Relaxed structures from a DFT study of randomly placed Ru vacancies in Ru2Al3 (I4/mmm); 12.0 per 100 lattice sites, or 30% of the Ru sites

They can include metastable forms, forms that only their symmetry keeps from distorting, and reference structures, such as a clean host or a free molecule. Many lattices were held, and may come from another functional. Learned potentials proposed many of the starting structures, and made any amorphous part.

A periodic cell (120 Al and 56 Ru atoms), relaxed in PBEsol with the lattice free:
176
Lattice="12.055 -6.0198 0.004 -6.0493 -12.083 0.0175 0.0044 0.0181 -14.513" pbc="T T T"
Al 6.041 -15.075 -14.492
Al -3.008 -12.088 -14.47
Al 0.045 -9.027 -14.495
Al 8.923 -8.937 -14.468
Al 3.051 -6.037 -14.481
Al 9.038 -5.993 -14.502
Al -6.006 -12.078 -14.408
Al 2.97 -12.054 -14.438
Al 2.989 -9.059 -14.412
Al 6.001 -9.032 -14.371
Ru -1.534 -4.485 -13.251
Ru -1.465 -7.515 -13.104
Ru 7.44 -4.48 -13.132
Ru 4.497 -16.566 -12.987
Ru 4.512 -13.592 -13.037
Ru 7.557 -13.573 -13.035
Ru 7.532 -10.512 -12.991
Ru 7.474 -7.478 -12.983
Ru 10.514 -7.511 -12.978
Ru 1.61 -7.436 -12.988
Ru 1.543 -1.582 -12.998
Ru -4.495 -10.575 -12.931
Ru -1.488 -10.566 -12.896
Ru 4.503 -10.573 -12.924
Ru 1.485 -10.544 -12.909
Al 5.811 -5.947 -11.953
Al 2.832 -14.983 -11.886
Al 0.008 -5.88 -11.877
Al 0.057 -3.184 -11.917
Al -0.012 -15.028 -11.774
Al 6.053 -12.107 -11.783
Al -2.955 -6.01 -11.814
Al 8.978 -5.912 -11.779
Al 3.039 -3.125 -11.753
Al -2.955 -12.198 -11.73
Al 0.045 -12.229 -11.737
Al 2.961 -12.162 -11.684
Al 5.971 -8.984 -11.664
Al 2.967 -5.872 -11.653
Al -0.001 0.003 -11.651
Al 6.031 -15.036 -11.642
Al 9.046 -9.07 -11.645
Al -2.985 -8.953 -11.641
Al 3.097 -8.974 -11.644
Al -0.013 -8.941 -11.648
Al 7.491 -10.682 -10.062
Al -4.472 -10.572 -10.107
Al -1.474 -10.612 -10.082
Al 1.482 -10.545 -10.084
Al 10.586 -7.578 -10.052
Al 7.494 -7.351 -10.127
Al 1.487 -1.612 -10.07
Al 4.371 -16.533 -10.021
Al 4.601 -10.634 -10.01
Al 1.488 -7.446 -10.02
Al 7.51 -4.531 -10.028
Al -1.446 -13.672 -9.946
Al 4.476 -13.588 -9.929
Al 7.511 -13.418 -9.943
Al -1.504 -7.332 -9.917
Al 4.592 -7.33 -9.894
Al -1.46 -4.597 -9.899
Al 4.565 -4.574 -9.909
Al 1.357 -4.492 -9.869
Al 1.594 -13.75 -9.819
Ru 8.971 -9.052 -8.877
Ru 12.048 -6.008 -8.873
Ru 6.016 -15.092 -8.786
Ru -3.009 -12.125 -8.794
Ru -3.014 -9 -8.803
Ru -0.022 -8.989 -8.793
Ru 3.075 -9.025 -8.789
Ru 6.094 -8.977 -8.824
Ru 0.035 -12.11 -8.687
Ru 3.005 -12.037 -8.73
Ru 2.934 -5.989 -8.67
Ru 3.008 -3.04 -8.691
Ru 6.055 -3.09 -8.638
Al 7.556 -7.491 -7.352
Al 10.518 -7.54 -7.389
Al 4.518 -16.569 -7.264
Al -1.538 -10.556 -7.278
Al 1.508 -10.527 -7.254
Al 7.487 -10.541 -7.257
Al 1.485 -7.573 -7.276
Al 1.524 -1.494 -7.294
Al -1.538 -13.606 -7.157
Al 7.501 -13.612 -7.199
Al 4.519 -13.521 -7.234
Al -4.524 -10.559 -7.249
Al 4.585 -10.532 -7.23
Al 4.592 -7.605 -7.238
Al -1.545 -7.536 -7.177
Al 1.502 -4.492 -7.184
Al 4.533 -4.492 -7.156
Al 7.542 -4.417 -7.185
Al -1.712 -4.341 -7.156
Al 1.565 -13.583 -7.134
Ru 8.994 -6.022 -5.917
Ru -0.035 -0.07 -5.857
Ru 0.008 -9.038 -5.761
Ru 3.077 -6.067 -5.819
Ru 6.072 -6.043 -5.757
Ru 0.022 -2.994 -5.818
Ru 5.967 -15.057 -5.717
Ru -3.069 -12.081 -5.734
Ru -0.01 -12.063 -5.718
Ru 6.093 -12.013 -5.669
Ru 8.995 -12.029 -5.714
Ru -3.03 -9.034 -5.72
Ru 2.986 -9.041 -5.741
Ru -0.001 -15.082 -5.585
Ru 3.015 -15.1 -5.633
Ru 2.974 -3.036 -5.63
Al 10.364 -7.662 -4.692
Al 4.637 -7.655 -4.586
Al 7.576 -7.686 -4.64
Al 1.431 -7.435 -4.567
Al 1.388 -4.697 -4.594
Al -1.4 -4.573 -4.627
Al 4.512 -16.724 -4.535
Al 4.427 -13.435 -4.498
Al -1.526 -10.549 -4.529
Al 4.509 -10.508 -4.507
Al -1.567 -13.554 -4.363
Al 1.559 -13.466 -4.4
Al -4.599 -10.595 -4.422
Al 1.548 -10.597 -4.428
Al 7.551 -10.364 -4.423
Al -1.437 -7.476 -4.428
Al 4.491 -4.59 -4.386
Al 7.58 -4.589 -4.373
Al 1.474 -1.451 -4.367
Al 7.536 -13.619 -4.336
Al 6.028 -3.038 -2.863
Al 3.068 -15.114 -2.781
Al 5.9 -15.125 -2.77
Al 6.005 -11.984 -2.825
Al 2.993 -8.942 -2.755
Al 2.951 -6.158 -2.768
Al 6.04 -6.164 -2.817
Al -2.969 -5.939 -2.824
Al -0.052 -3.089 -2.816
Al 2.894 -3.137 -2.783
Al -2.962 -11.975 -2.704
Al 3.056 -11.996 -2.665
Al -0.115 -11.946 -2.717
Al -2.922 -9.153 -2.739
Al -0.043 -9.077 -2.706
Al 9.116 -6.135 -2.729
Al 11.869 -6.04 -2.702
Al 9.143 -8.993 -2.639
Al 6.059 -8.845 -2.553
Al 0.08 -5.951 -2.614
Ru 7.533 -13.586 -1.585
Ru 7.554 -4.589 -1.591
Ru 1.436 -1.516 -1.556
Ru -1.535 -13.643 -1.514
Ru 1.464 -13.57 -1.521
Ru 4.505 -13.551 -1.469
Ru -4.606 -10.592 -1.502
Ru 1.512 -10.528 -1.464
Ru 7.567 -10.494 -1.497
Ru -1.506 -7.482 -1.511
Ru 4.459 -4.652 -1.492
Ru 4.536 -10.424 -1.421
Al 3.001 -15.106 -0.058
Al 6.084 -6.117 -0.122
Al 6.015 -3.06 -0.099
Al 2.988 -2.996 -0.064
Al -0.048 -2.932 -0.061
Al 6.044 -12.05 -0.007
Al 8.959 -12.077 -0.04
Al -0.083 -11.989 -0.035
Al -3.016 -9.109 0.012
Al 0.059 -6.061 0.004

A periodic cell (120 Al and 56 Ru atoms), relaxed in PBEsol with the lattice free:
176
Lattice="-12.0541 -0.0047 0.0078 -0.0087 0.0001 14.5212 0.006 15.0697 0.0001" pbc="T T T"
Al -2.961 3.018 0.024
Al -0.018 2.992 0.014
Al -12.026 11.967 0.041
Al -9.015 12.023 0.036
Al -6.082 12.05 0.043
Al -9.098 3.196 0.134
Al -12.026 5.947 0.107
Al -2.976 6.005 0.054
Al -6.11 9.011 0.062
Al -2.981 8.985 0.069
Al -0.041 9.004 0.051
Ru -10.512 1.535 1.434
Ru -1.495 13.536 1.419
Ru -4.523 13.556 1.441
Ru -4.536 1.492 1.46
Ru -4.529 4.519 1.502
Ru -7.503 4.565 1.509
Ru -10.527 10.501 1.532
Ru -4.564 10.503 1.483
Ru -1.509 10.483 1.537
Ru -10.576 13.57 1.478
Ru -7.523 13.581 1.525
Ru -7.558 1.541 1.578
Ru -1.491 4.536 1.612
Ru -1.475 7.481 1.583
Ru -7.553 10.508 1.563
Al -2.891 0.064 2.615
Al -0.11 0.114 2.642
Al -9.106 6.024 2.629
Al -6.035 6.215 2.581
Al -9.024 8.785 2.572
Al -12.012 2.982 2.75
Al -3.014 12.074 2.692
Al -9.098 15.064 2.732
Al -2.972 2.933 2.803
Al -9.088 3.118 2.848
Al -11.892 6.013 2.825
Al -3.123 6.064 2.807
Al -3.134 8.946 2.799
Al -11.977 8.969 2.809
Al -6.038 8.959 2.836
Al -9.062 12.095 2.848
Al -0.01 12.073 2.845
Al -5.975 15.055 2.833
Al -6.011 3.02 2.861
Al -6.033 12.072 2.861
Al -7.575 1.445 4.444
Al -1.464 4.496 4.411
Al -1.504 7.508 4.378
Al -10.475 10.457 4.438
Al -7.611 10.463 4.441
Al -1.582 10.557 4.435
Al -10.579 1.429 4.527
Al -4.417 1.441 4.515
Al -4.565 4.553 4.474
Al -7.473 4.696 4.472
Al -4.488 10.599 4.47
Al -4.354 13.542 4.508
Al -7.594 13.647 4.486
Al -1.591 13.594 4.461
Al -10.586 13.724 4.499
Al -10.439 4.678 4.65
Al -7.558 7.439 4.633
Al -4.736 7.374 4.641
Al -10.359 7.525 4.633
Al -1.429 1.377 4.685
Ru -8.998 3.048 5.668
Ru -6.048 3.009 5.721
Ru -2.991 3.007 5.747
Ru -3.013 6.008 5.743
Ru -12.038 9.033 5.719
Ru -3.077 8.989 5.66
Ru -9.071 12.068 5.7
Ru -6.045 12.072 5.687
Ru -0.018 12.118 5.701
Ru -5.968 15.054 5.719
Ru -12.048 6.059 5.789
Ru -6.091 9.045 5.787
Ru -11.988 3.01 5.866
Al -7.537 1.511 7.208
Al -1.544 7.539 7.207
Al -10.535 10.553 7.202
Al -4.495 10.579 7.208
Al -1.558 10.588 7.16
Al -7.505 13.531 7.238
Al -1.5 13.5 7.245
Al -4.491 1.535 7.285
Al -1.512 1.556 7.348
Al -10.398 1.651 7.315
Al -4.549 4.494 7.272
Al -1.509 4.521 7.28
Al -10.567 7.494 7.313
Al -4.564 7.502 7.283
Al -7.589 10.534 7.257
Al -10.562 13.486 7.257
Al -4.546 13.548 7.265
Al -7.587 4.426 7.372
Al -10.486 4.544 7.355
Al -7.542 7.57 7.362
Ru -0.037 9.072 8.643
Ru -9.077 14.993 8.627
Ru -6.074 0.027 8.739
Ru -3.027 6.011 8.718
Ru -6.041 9.058 8.735
Ru -2.978 9.074 8.669
Ru -6.027 12.033 8.719
Ru -2.943 15.023 8.719
Ru -12.045 3.047 8.832
Ru -6.022 3.02 8.829
Ru -9.034 6.069 8.828
Ru -9.113 9.05 8.84
Ru -9.045 12.038 8.752
Ru -2.955 12.065 8.761
Ru -2.986 3.003 8.865
Ru -6.071 6.016 8.879
Al -10.572 1.416 9.876
Al -7.75 1.616 9.85
Al -1.47 7.494 9.938
Al -10.731 10.678 9.881
Al -10.759 7.465 9.958
Al -4.461 7.597 9.986
Al -4.496 10.533 9.987
Al -4.554 13.548 9.961
Al -10.643 13.568 9.994
Al -1.436 1.407 10.081
Al -4.528 1.457 10.105
Al -7.633 4.441 10.134
Al -10.513 4.5 10.09
Al -4.501 4.543 10.142
Al -1.437 4.63 10.104
Al -7.501 10.553 10.132
Al -1.477 10.557 10.084
Al -7.522 13.534 10.104
Al -1.354 13.543 10.068
Al -7.515 7.627 10.176
Al -9.071 0.058 11.717
Al -11.983 2.953 11.722
Al -6.094 2.967 11.747
Al -2.991 3.031 11.667
Al -9.138 6.116 11.729
Al -5.988 6.074 11.731
Al -9.219 9.09 11.701
Al -9.147 11.991 11.722
Al -3.064 12.085 11.722
Al -6.061 0.015 11.799
Al -2.969 6.159 11.837
Al -3.016 8.943 11.81
Al -11.996 9.066 11.801
Al -5.837 9.072 11.831
Al -5.88 12.062 11.79
Al -3.086 14.919 11.76
Al -11.905 0.043 11.854
Al -11.918 11.956 11.891
Al -9.064 2.811 11.963
Al -0.032 6.249 11.975
Ru -1.535 1.462 12.937
Ru -7.547 7.602 12.942
Ru -4.517 1.503 13.003
Ru -7.579 4.544 12.99
Ru -1.471 4.511 13.03
Ru -10.557 4.552 13.022
Ru -4.5 4.553 12.998
Ru -7.52 10.548 12.961
Ru -1.553 10.518 13.004
Ru -7.562 13.533 12.958
Ru -1.458 13.518 13.011
Ru -10.497 13.569 13.103
Al -6.041 6.037 14.43
Al -8.979 0.019 14.52
Al -6.077 -0.002 14.489
Al -0.042 0.059 14.512
Al -6.085 3.011 14.495
Al -9.001 6.093 14.466
Al -9.029 9.091 14.458
Al -3.03 12.01 14.514
Al -3.03 15.017 14.462

A periodic cell (120 Al and 56 Ru atoms), relaxed in PBEsol with the lattice free:
176
Lattice="12.0984 -6.0361 0.0069 -6.0287 -12.0309 -0.0081 -0.0058 -3.0135 -14.5081" pbc="T T T"
Al 6.055 -18.069 -14.505
Al -3.033 -15.13 -14.493
Al 6.111 -15.027 -14.469
Al 6.044 -12.067 -14.453
Al 2.969 -12.044 -14.482
Al 0.036 -9.05 -14.453
Al 6.133 -9.094 -14.485
Al 12.022 -9.009 -14.455
Al 0.101 -5.989 -14.462
Al 2.967 -9.054 -14.445
Al 3.023 -5.938 -14.406
Ru 1.584 -16.577 -13.075
Ru -4.511 -13.591 -13.051
Ru -1.47 -13.537 -13.145
Ru 10.56 -10.565 -13.083
Ru -1.559 -7.506 -13.128
Ru 4.598 -16.525 -12.999
Ru 1.506 -13.575 -12.983
Ru 4.538 -10.566 -12.996
Ru -1.537 -10.498 -13.025
Ru 4.536 -7.572 -13.014
Ru 1.538 -7.494 -12.959
Ru 7.546 -7.506 -13.037
Ru 7.562 -16.621 -12.924
Ru 4.562 -13.515 -12.894
Ru 1.482 -10.532 -12.893
Ru 1.463 -4.48 -12.853
Al -0.098 -15.185 -11.891
Al 8.92 -12.052 -11.932
Al 5.994 -18.21 -11.754
Al -2.845 -15.088 -11.828
Al -2.968 -12.125 -11.799
Al 6.175 -9.139 -11.849
Al 9.064 -9.024 -11.806
Al -0.107 -6.055 -11.762
Al 5.967 -5.937 -11.845
Al 3.08 -18.107 -11.744
Al 3.004 -15.094 -11.652
Al 6.166 -14.99 -11.686
Al -0.059 -12.084 -11.691
Al 6.152 -11.997 -11.685
Al -0.073 -8.977 -11.665
Al -3.067 -8.937 -11.735
Al -0.136 -2.93 -11.688
Al 2.989 -12.043 -11.617
Al 3.037 -9.02 -11.611
Al 3.129 -5.975 -11.644
Al 7.642 -16.666 -10.051
Al 4.594 -16.605 -10.079
Al 4.562 -13.546 -10.076
Al 10.458 -10.652 -10.069
Al 1.516 -4.542 -10.061
Al 1.4 -16.597 -9.997
Al 1.386 -13.667 -9.992
Al -4.41 -13.58 -10.016
Al -1.583 -13.613 -9.962
Al -1.597 -10.595 -10.004
Al 1.441 -10.529 -10.05
Al 4.615 -10.488 -10.001
Al 7.468 -7.554 -10.048
Al 1.454 -7.45 -10.029
Al 4.719 -7.547 -9.997
Al 10.533 -7.527 -9.965
Al -1.554 -7.376 -9.968
Al 7.684 -13.349 -9.871
Al 7.504 -10.511 -9.862
Al 4.645 -4.444 -9.867
Ru 2.958 -18.068 -8.753
Ru 3.018 -15.096 -8.807
Ru 6.112 -15.059 -8.819
Ru 2.978 -12.054 -8.81
Ru -3.014 -8.999 -8.771
Ru 3.026 -8.997 -8.813
Ru 3.092 -6.032 -8.789
Ru -0.037 -3.09 -8.82
Ru 6.125 -18.121 -8.74
Ru -0.08 -12.113 -8.681
Ru 6.004 -12.045 -8.664
Ru -0.045 -8.987 -8.744
Ru 9.04 -9.037 -8.716
Al 1.639 -4.41 -7.397
Al 7.58 -16.553 -7.271
Al 4.517 -16.547 -7.262
Al 4.49 -13.613 -7.252
Al 1.581 -13.526 -7.258
Al -1.49 -10.501 -7.256
Al 4.459 -10.504 -7.292
Al 10.543 -10.543 -7.313
Al 10.561 -7.554 -7.26
Al 1.528 -7.521 -7.259
Al 4.583 -7.531 -7.254
Al 4.535 -4.52 -7.298
Al 1.532 -16.571 -7.218
Al -4.651 -13.695 -7.226
Al -1.465 -13.552 -7.224
Al 7.605 -13.568 -7.234
Al 7.598 -10.571 -7.248
Al 1.524 -10.532 -7.249
Al -1.514 -7.533 -7.192
Al 7.472 -7.524 -7.236
Ru 6.07 -18.052 -5.825
Ru 6.081 -12.036 -5.834
Ru 9.149 -12.022 -5.759
Ru -2.994 -9.068 -5.756
Ru 2.986 -5.946 -5.782
Ru 3.144 -2.961 -5.81
Ru 2.971 -15.061 -5.684
Ru 6.057 -15.069 -5.749
Ru 3.058 -12.022 -5.699
Ru 9.032 -9.064 -5.728
Ru -0.004 -9.026 -5.693
Ru 3.018 -8.964 -5.749
Ru 9.062 -6.099 -5.671
Al -4.425 -13.464 -4.662
Al 4.703 -10.391 -4.655
Al 4.749 -4.521 -4.69
Al 10.809 -7.72 -4.65
Al -1.315 -4.501 -4.628
Al 1.465 -16.638 -4.466
Al -1.469 -13.497 -4.461
Al 1.433 -13.52 -4.47
Al 7.585 -13.528 -4.533
Al -4.478 -10.606 -4.489
Al 1.517 -10.55 -4.463
Al 7.393 -7.583 -4.466
Al 4.635 -7.468 -4.541
Al 1.441 -4.413 -4.521
Al 4.594 -16.587 -4.397
Al 4.597 -13.524 -4.418
Al -1.567 -10.619 -4.437
Al 7.495 -10.529 -4.443
Al -1.476 -7.462 -4.429
Al 1.476 -7.411 -4.433
Al 3 -15.055 -2.872
Al 9.166 -9.057 -2.92
Al -0.014 -9.039 -2.861
Al 6.127 -18.229 -2.801
Al 6.194 -14.96 -2.763
Al 3.111 -11.976 -2.808
Al -3.096 -8.972 -2.784
Al 3.095 -9.018 -2.832
Al 9.128 -6.161 -2.847
Al 3.103 -5.901 -2.843
Al 3.044 -3.018 -2.775
Al -0.05 -15.195 -2.671
Al -0.038 -12.067 -2.739
Al 6.135 -12.073 -2.653
Al 9.088 -12.051 -2.723
Al 5.942 -5.944 -2.662
Al 0.002 -2.968 -2.653
Al -3.124 -12.191 -2.645
Al 5.859 -9.163 -2.611
Al -0.116 -5.81 -2.608
Ru 4.618 -16.593 -1.642
Ru 1.53 -10.521 -1.572
Ru 7.536 -7.601 -1.581
Ru 1.537 -7.46 -1.576
Ru 1.512 -13.562 -1.533
Ru 4.548 -13.554 -1.518
Ru -4.561 -10.576 -1.49
Ru -1.558 -10.56 -1.523
Ru 7.632 -10.488 -1.478
Ru -1.49 -7.533 -1.511
Ru 7.642 -4.593 -1.483
Ru -1.499 -13.601 -1.443
Ru 4.513 -7.484 -1.413
Ru 1.554 -4.457 -1.446
Al 9.177 -8.961 -0.144
Al 3.119 -15.095 -0.022
Al 0.051 -12.052 -0.029
Al 9.009 -12.089 0.001
Al 3.073 -11.995 -0.019
Al -3.055 -8.992 -0.042
Al 0.07 -8.993 -0.024
Al 9.091 -6.081 -0.031
Al 6.052 -3.05 -0.01
